Relaxed structures: TiNi2Al5

Films of TiNi2Al5 with (100) faces were cut to different thicknesses. Each has the bulk's composition, and bare surfaces. Indices refer to the conventional cell of the ordered crystal (I4/mmm). The in-plane lattice was held at the bulk's, and all atoms relaxed.

The (100) surface of TiNi2Al5 (I4/mmm), 3.9 Å film, relaxed in r2SCAN:
16
Lattice="14.2565 0 0 0 3.9163 0 0 0 14.9555" pbc="T T F"
Al 2.14 0 6.444
Al 12.117 0 6.444
Al 5.056 0 6.506
Al 9.2 0 6.506
Ni 3.686 1.958 6.546
Ni 10.57 1.958 6.546
Al 0 1.958 6.58
Ti 7.128 1.958 6.654
Ti 0 0 8.301
Ni 3.442 0 8.41
Al 7.128 0 8.376
Ni 10.814 0 8.41
Al 2.072 1.958 8.45
Al 12.185 1.958 8.45
Al 4.989 1.958 8.511
Al 9.268 1.958 8.511

The (100) surface of TiNi2Al5 (I4/mmm), 3.9 Å film, relaxed in PBEsol:
16
Lattice="14.2518 0 0 0 3.9104 0 0 0 14.9555" pbc="T T F"
Al 2.159 0 6.404
Al 12.092 0 6.404
Al 5.077 0 6.516
Al 9.175 0 6.516
Al 0 1.955 6.514
Ni 3.706 1.955 6.559
Ni 10.546 1.955 6.559
Ti 7.126 1.955 6.728
Ti 0 0 8.227
Ni 3.42 0 8.397
Al 7.126 0 8.441
Ni 10.832 0 8.397
Al 2.049 1.955 8.44
Al 12.203 1.955 8.44
Al 4.967 1.955 8.552
Al 9.285 1.955 8.552

The (100) surface of TiNi2Al5 (I4/mmm), 3.9 Å film, relaxed in r2SCAN+rVV10:
16
Lattice="14.2315 0 0 0 3.9091 0 0 0 14.9555" pbc="T T F"
Al 2.133 0 6.444
Al 12.099 0 6.444
Al 5.048 0 6.497
Al 9.184 0 6.497
Ni 3.676 1.955 6.55
Ni 10.555 1.955 6.55
Al 0 1.955 6.58
Ti 7.116 1.955 6.645
Ti 0 0 8.311
Ni 3.44 0 8.406
Al 7.116 0 8.375
Ni 10.792 0 8.406
Al 2.068 1.955 8.459
Al 4.983 1.955 8.512
Al 9.249 1.955 8.512
Al 12.163 1.955 8.459

The (100) surface of TiNi2Al5 (I4/mmm), 5.9 Å film, relaxed in r2SCAN:
24
Lattice="14.2565 0 0 0 3.9163 0 0 0 16.9108" pbc="T T F"
Al 2.141 0 6.449
Al 5.054 0 6.387
Al 9.203 0 6.387
Al 12.115 0 6.449
Al 0 1.958 6.575
Ni 3.68 1.958 6.604
Ti 7.128 1.958 6.623
Ni 10.577 1.958 6.604
Ti 0 0 8.455
Ni 3.46 0 8.455
Al 7.128 0 8.455
Ni 10.796 0 8.455
Al 2.057 1.958 8.455
Al 5.066 1.958 8.455
Al 9.191 1.958 8.455
Al 12.2 1.958 8.455
Al 0 1.958 10.336
Ni 3.68 1.958 10.307
Ti 7.128 1.958 10.288
Ni 10.577 1.958 10.307
Al 2.141 0 10.462
Al 5.054 0 10.523
Al 9.203 0 10.523
Al 12.115 0 10.462

The (100) surface of TiNi2Al5 (I4/mmm), 5.9 Å film, relaxed in PBEsol:
24
Lattice="14.2518 0 0 0 3.9104 0 0 0 16.9108" pbc="T T F"
Al 2.151 0 6.449
Al 5.072 0 6.373
Al 9.18 0 6.373
Al 12.101 0 6.449
Al 0 1.955 6.582
Ni 3.689 1.955 6.609
Ti 7.126 1.955 6.63
Ni 10.562 1.955 6.609
Ti 0 0 8.455
Ni 3.476 0 8.455
Al 7.126 0 8.455
Ni 10.776 0 8.455
Al 2.063 1.955 8.455
Al 5.081 1.955 8.455
Al 9.17 1.955 8.455
Al 12.188 1.955 8.455
Al 0 1.955 10.328
Ni 3.689 1.955 10.302
Ti 7.126 1.955 10.281
Ni 10.562 1.955 10.302
Al 2.151 0 10.461
Al 5.072 0 10.538
Al 9.18 0 10.538
Al 12.101 0 10.461

The (100) surface of TiNi2Al5 (I4/mmm), 5.9 Å film, relaxed in r2SCAN+rVV10:
24
Lattice="14.2315 0 0 0 3.9091 0 0 0 16.9108" pbc="T T F"
Al 2.136 0 6.447
Al 5.045 0 6.386
Al 9.186 0 6.386
Al 12.096 0 6.447
Al 0 1.955 6.572
Ni 3.672 1.955 6.609
Ti 7.116 1.955 6.622
Ni 10.56 1.955 6.609
Ti 0 0 8.455
Ni 3.453 0 8.455
Al 7.116 0 8.455
Ni 10.778 0 8.455
Al 2.05 1.955 8.455
Al 5.059 1.955 8.455
Al 9.173 1.955 8.455
Al 12.182 1.955 8.455
Al 0 1.955 10.339
Ni 3.672 1.955 10.302
Ti 7.116 1.955 10.289
Ni 10.56 1.955 10.302
Al 2.136 0 10.464
Al 5.045 0 10.525
Al 9.186 0 10.525
Al 12.096 0 10.464

The (100) surface of TiNi2Al5 (I4/mmm), 7.8 Å film, relaxed in r2SCAN:
32
Lattice="14.2565 0 0 0 3.9163 0 0 0 18.8661" pbc="T T F"
Al 2.118 0 6.442
Al 5.053 0 6.407
Al 9.203 0 6.407
Al 12.139 0 6.442
Al 0 1.958 6.549
Ni 3.651 1.958 6.6
Ti 7.128 1.958 6.584
Ni 10.605 1.958 6.6
Al 7.128 0 8.429
Al 2.035 1.958 8.432
Al 5.074 1.958 8.433
Al 9.183 1.958 8.433
Al 12.222 1.958 8.432
Ti 0 0 8.489
Ni 3.431 0 8.488
Ni 10.826 0 8.488
Al 2.055 0 10.433
Al 5.093 0 10.435
Al 9.163 0 10.435
Al 12.202 0 10.433
Al 0 1.958 10.437
Ni 3.698 1.958 10.379
Ti 7.128 1.958 10.377
Ni 10.559 1.958 10.379
Ti 0 0 12.283
Ni 3.477 0 12.266
Al 7.128 0 12.317
Ni 10.78 0 12.266
Al 5.011 1.958 12.424
Al 9.246 1.958 12.424
Al 2.075 1.958 12.459
Al 12.181 1.958 12.459

The (100) surface of TiNi2Al5 (I4/mmm), 7.8 Å film, relaxed in PBEsol:
32
Lattice="14.2518 0 0 0 3.9104 0 0 0 18.8661" pbc="T T F"
Al 2.133 0 6.43
Al 5.071 0 6.401
Al 9.18 0 6.401
Al 12.119 0 6.43
Al 0 1.955 6.543
Ni 3.669 1.955 6.605
Ti 7.126 1.955 6.616
Ni 10.583 1.955 6.605
Al 7.126 0 8.449
Al 2.038 1.955 8.424
Al 5.08 1.955 8.446
Al 9.172 1.955 8.446
Al 12.214 1.955 8.424
Ti 0 0 8.475
Ni 3.436 0 8.486
Ni 10.815 0 8.486
Al 2.046 0 10.42
Al 5.088 0 10.442
Al 9.163 0 10.442
Al 12.205 0 10.42
Al 0 1.955 10.417
Ni 3.689 1.955 10.38
Ti 7.126 1.955 10.392
Ni 10.562 1.955 10.38
Ti 0 0 12.251
Ni 3.457 0 12.261
Al 7.126 0 12.323
Ni 10.795 0 12.261
Al 4.993 1.955 12.436
Al 9.259 1.955 12.436
Al 2.054 1.955 12.465
Al 12.197 1.955 12.465

The (100) surface of TiNi2Al5 (I4/mmm), 7.8 Å film, relaxed in r2SCAN+rVV10:
32
Lattice="14.2315 0 0 0 3.9091 0 0 0 18.8661" pbc="T T F"
Al 2.112 0 6.443
Al 5.044 0 6.406
Al 9.188 0 6.406
Al 12.119 0 6.443
Al 0 1.955 6.549
Ni 3.642 1.955 6.606
Ti 7.116 1.955 6.582
Ni 10.589 1.955 6.606
Al 7.116 0 8.428
Al 2.029 1.955 8.435
Al 5.066 1.955 8.433
Al 9.165 1.955 8.433
Al 12.202 1.955 8.435
Ti 0 0 8.491
Ni 3.425 0 8.489
Ni 10.807 0 8.489
Al 2.05 0 10.433
Al 5.087 0 10.431
Al 9.145 0 10.431
Al 12.182 0 10.433
Al 0 1.955 10.438
Ni 3.691 1.955 10.377
Ti 7.116 1.955 10.375
Ni 10.541 1.955 10.377
Ti 0 0 12.284
Ni 3.473 0 12.26
Al 7.116 0 12.317
Ni 10.758 0 12.26
Al 5.003 1.955 12.423
Al 9.228 1.955 12.423
Al 2.072 1.955 12.46
Al 12.16 1.955 12.46

The (100) surface of TiNi2Al5 (I4/mmm), 9.8 Å film, relaxed in r2SCAN:
40
Lattice="14.2565 0 0 0 3.9163 0 0 0 20.8214" pbc="T T F"
Al 2.116 0 6.447
Al 5.056 0 6.392
Al 9.201 0 6.392
Al 12.14 0 6.447
Al 0 1.958 6.56
Ni 3.66 1.958 6.598
Ti 7.128 1.958 6.592
Ni 10.597 1.958 6.598
Al 7.128 0 8.432
Al 2.042 1.958 8.427
Al 5.075 1.958 8.436
Al 9.182 1.958 8.436
Al 12.215 1.958 8.427
Ti 0 0 8.468
Ni 3.445 0 8.485
Ni 10.811 0 8.485
Al 2.05 0 10.411
Al 5.091 0 10.411
Al 9.166 0 10.411
Al 12.207 0 10.411
Al 0 1.958 10.411
Ni 3.705 1.958 10.411
Ti 7.128 1.958 10.411
Ni 10.552 1.958 10.411
Ni 3.445 0 12.336
Ni 10.811 0 12.336
Ti 0 0 12.353
Al 7.128 0 12.389
Al 2.042 1.958 12.394
Al 5.075 1.958 12.385
Al 9.182 1.958 12.385
Al 12.215 1.958 12.394
Ni 3.66 1.958 14.223
Ti 7.128 1.958 14.229
Ni 10.597 1.958 14.223
Al 0 1.958 14.262
Al 2.116 0 14.375
Al 5.056 0 14.429
Al 9.201 0 14.429
Al 12.14 0 14.375

The (100) surface of TiNi2Al5 (I4/mmm), 9.8 Å film, relaxed in PBEsol:
40
Lattice="14.2518 0 0 0 3.9104 0 0 0 20.8214" pbc="T T F"
Al 2.125 0 6.44
Al 5.067 0 6.383
Al 9.185 0 6.383
Al 12.126 0 6.44
Al 0 1.955 6.561
Ni 3.667 1.955 6.607
Ti 7.126 1.955 6.614
Ni 10.584 1.955 6.607
Al 7.126 0 8.438
Al 2.042 1.955 8.431
Al 5.079 1.955 8.443
Al 9.173 1.955 8.443
Al 12.21 1.955 8.431
Ti 0 0 8.469
Ni 3.45 0 8.486
Ni 10.802 0 8.486
Al 2.048 0 10.411
Al 5.088 0 10.411
Al 9.164 0 10.411
Al 12.204 0 10.411
Al 0 1.955 10.411
Ni 3.7 1.955 10.411
Ti 7.126 1.955 10.411
Ni 10.551 1.955 10.411
Ni 3.45 0 12.336
Ni 10.802 0 12.336
Ti 0 0 12.353
Al 7.126 0 12.383
Al 2.042 1.955 12.39
Al 5.079 1.955 12.379
Al 9.173 1.955 12.379
Al 12.21 1.955 12.39
Ni 3.667 1.955 14.215
Ti 7.126 1.955 14.208
Ni 10.584 1.955 14.215
Al 0 1.955 14.261
Al 2.125 0 14.381
Al 5.067 0 14.439
Al 9.185 0 14.439
Al 12.126 0 14.381

The (100) surface of TiNi2Al5 (I4/mmm), 9.8 Å film, relaxed in r2SCAN+rVV10:
40
Lattice="14.2315 0 0 0 3.9091 0 0 0 20.8214" pbc="T T F"
Al 2.112 0 6.448
Al 5.047 0 6.393
Al 9.184 0 6.393
Al 12.12 0 6.448
Al 0 1.955 6.559
Ni 3.652 1.955 6.606
Ti 7.116 1.955 6.595
Ni 10.58 1.955 6.606
Al 7.116 0 8.435
Al 2.036 1.955 8.431
Al 5.067 1.955 8.44
Al 9.165 1.955 8.44
Al 12.196 1.955 8.431
Ti 0 0 8.47
Ni 3.44 0 8.488
Ni 10.792 0 8.488
Al 2.045 0 10.411
Al 5.082 0 10.411
Al 9.149 0 10.411
Al 12.186 0 10.411
Al 0 1.955 10.411
Ni 3.696 1.955 10.411
Ti 7.116 1.955 10.411
Ni 10.536 1.955 10.411
Ni 3.44 0 12.334
Ni 10.792 0 12.334
Ti 0 0 12.351
Al 7.116 0 12.387
Al 2.036 1.955 12.39
Al 5.067 1.955 12.382
Al 9.165 1.955 12.382
Al 12.196 1.955 12.39
Ni 3.652 1.955 14.216
Ti 7.116 1.955 14.227
Ni 10.58 1.955 14.216
Al 0 1.955 14.262
Al 2.112 0 14.373
Al 5.047 0 14.428
Al 9.184 0 14.428
Al 12.12 0 14.373
